Relaxed structures: Ba0.5Pb0.5Zr0.75Hf0.25O3/PbSnO3 on SrHfO3(001)

Each layer is strained to the substrate's lattice, and an alloy is one ordered cell. In a superlattice, the layers' middles were held while the interfaces relaxed.

Bulk Ba0.5Pb0.5Zr0.75Hf0.25O3, strained in its (001) plane, started from a⁻a⁻c⁺ tilts (Ba0.5Pb0.5Zr0.75Hf0.25O3), relaxed in r2SCAN:
{"group": "P-1", "cell": {"a": 5.78, "b": 5.78, "c": 8.479, "alpha": 90.0, "beta": 90.03, "gamma": 90.0}, "sites": [["Ba", "2i", 0.0094, 0.5096, 0.7487], ["Hf", "1h", 0.5, 0.5, 0.5], ["O", "2i", 0.0421, 0.978, 0.2498], ["O", "2i", 0.2111, 0.2891, 0.9997], ["O", "2i", 0.2192, 0.2824, 0.5002], ["O", "2i", 0.2807, 0.7788, 0.527], ["O", "2i", 0.2882, 0.788, 0.973], ["O", "2i", 0.4779, 0.5408, 0.2512], ["Pb", "2i", 0.4781, 0.9777, 0.2505], ["Zr", "1a", 0, 0, 0], ["Zr", "1b", 0, 0, 0.5], ["Zr", "1e", 0.5, 0.5, 0]]}

Bulk Ba0.5Pb0.5Zr0.75Hf0.25O3, strained in its (001) plane, started from a⁻a⁻c⁻ tilts (Ba0.5Pb0.5Zr0.75Hf0.25O3), relaxed in r2SCAN:
{"group": "P-1", "cell": {"a": 5.78, "b": 5.78, "c": 8.488, "alpha": 90.17, "beta": 90.21, "gamma": 90.0}, "sites": [["Ba", "2i", 0.0026, 0.5028, 0.7492], ["Hf", "1h", 0.5, 0.5, 0.5], ["O", "2i", 0.0324, 0.9852, 0.2498], ["O", "2i", 0.2064, 0.2938, 0.0001], ["O", "2i", 0.214, 0.7122, 0.5123], ["O", "2i", 0.2878, 0.2139, 0.4994], ["O", "2i", 0.2937, 0.7935, 0.9834], ["O", "2i", 0.4859, 0.5317, 0.2511], ["Pb", "2i", 0.4775, 0.9779, 0.2508], ["Zr", "1a", 0, 0, 0], ["Zr", "1b", 0, 0, 0.5], ["Zr", "1e", 0.5, 0.5, 0]]}

A superlattice of the two layers (5 Ba, 3 Hf, 72 O, 19 Pb, 13 Sn and 8 Zr atoms), relaxed in r2SCAN:
120
Lattice="5.78 0 0 0 5.78 0 0.0698 -0.0867 49.6285" pbc="T T T"
Zr 5.77 0.011 0.04
Sn 2.913 2.898 0.062
O 4.203 1.34 0.157
O 4.491 4.188 0.297
O 0.159 0.119 2.146
O 2.643 2.847 2.145
Ba 2.908 5.771 2.122
Pb 0.097 2.786 2.173
O 4.119 4.53 4.14
O 4.541 1.643 4.188
Hf 2.891 2.881 4.249
Zr 0.013 5.767 4.248
O 1.224 4.083 4.302
O 1.673 1.219 4.369
Ba 2.893 -0.007 6.364
O 3.097 2.942 6.355
Pb 5.68 3.006 6.368
O 5.701 5.571 6.375
O 1.218 1.667 8.347
O 4.107 1.161 8.488
Zr 2.915 2.858 8.487
O 1.724 4.556 8.487
Zr 0.025 5.748 8.487
O 4.612 4.05 8.628
O 0.117 0.148 10.607
Pb 0.16 2.721 10.616
O 2.739 2.769 10.619
Ba 2.938 5.726 10.616
O 4.154 4.496 12.627
O 4.582 1.616 12.726
Hf 2.928 2.843 12.731
O 1.274 4.069 12.737
Zr 0.038 5.733 12.731
O 1.702 1.189 12.835
O 3.117 2.917 14.844
Pb 5.696 2.965 14.846
Ba 2.919 5.74 14.846
O 5.739 5.538 14.855
O 1.259 1.622 16.817
O 4.149 1.147 16.999
Zr 2.932 2.831 16.976
O 1.75 4.524 16.959
Zr 0.055 5.716 16.977
O 4.626 4.031 17.114
O 0.181 0.086 19.101
Pb 0.146 2.695 19.1
O 2.744 2.753 19.117
Ba 2.961 5.707 19.102
O 4.658 1.637 21.048
O 4.156 4.495 21.13
Hf 2.97 2.82 21.216
Zr 0.06 5.692 21.222
O 1.288 4.025 21.275
O 1.759 1.134 21.382
Pb 2.976 0.016 23.31
O 5.571 0.008 23.311
O 3.242 2.692 23.306
Pb 5.808 2.743 23.281
O 1.319 1.537 25.099
O 1.706 4.43 25.088
Sn 2.942 2.803 25.338
Sn 0.078 5.67 25.339
O 4.608 4.029 25.531
O 4.205 1.152 25.584
Pb 5.817 2.703 27.352
O 2.596 2.802 27.37
Pb 2.984 5.647 27.366
O 0.425 5.729 27.37
O 4.268 1.219 29.099
O 4.536 4.109 29.1
Sn 2.968 2.799 29.4
Sn 0.056 5.68 29.402
O 1.39 1.469 29.687
O 1.634 4.36 29.692
Pb 2.888 -0.031 31.422
O 3.336 2.769 31.425
Pb 0.138 2.85 31.419
O 5.471 5.669 31.426
O 1.43 1.442 33.132
O 1.6 4.332 33.132
Sn 2.96 2.803 33.451
Sn 0.07 5.693 33.451
O 4.32 1.275 33.77
O 4.49 4.165 33.77
O 2.577 2.825 35.473
Pb 5.777 2.756 35.473
Pb 3.033 5.646 35.473
O 0.452 5.715 35.473
O 4.32 1.275 37.176
O 4.49 4.165 37.176
Sn 2.96 2.803 37.496
Sn 0.07 5.693 37.496
O 1.43 1.442 37.815
O 1.6 4.332 37.815
Pb 2.887 -0.039 39.518
O 3.342 2.781 39.518
Pb 0.143 2.851 39.518
O 5.467 5.671 39.518
O 1.415 1.455 41.227
O 1.622 4.348 41.238
Sn 2.968 2.793 41.537
Sn 0.064 5.692 41.536
O 4.303 1.253 41.846
O 4.515 4.14 41.849
O 0.449 -0.053 43.558
Pb 5.8 2.736 43.565
O 2.592 2.862 43.561
Pb 3.005 5.574 43.571
O 4.571 4.086 45.3
O 4.242 1.198 45.36
Sn 2.952 2.785 45.588
Sn 0.082 5.696 45.575
O 1.714 4.439 45.821
O 1.328 1.551 45.869
O 3.297 2.996 47.617
Pb 2.942 5.578 47.611
O 5.583 5.602 47.593
Pb 5.844 2.851 47.653
O 1.377 1.556 49.516
O 1.719 4.427 49.536
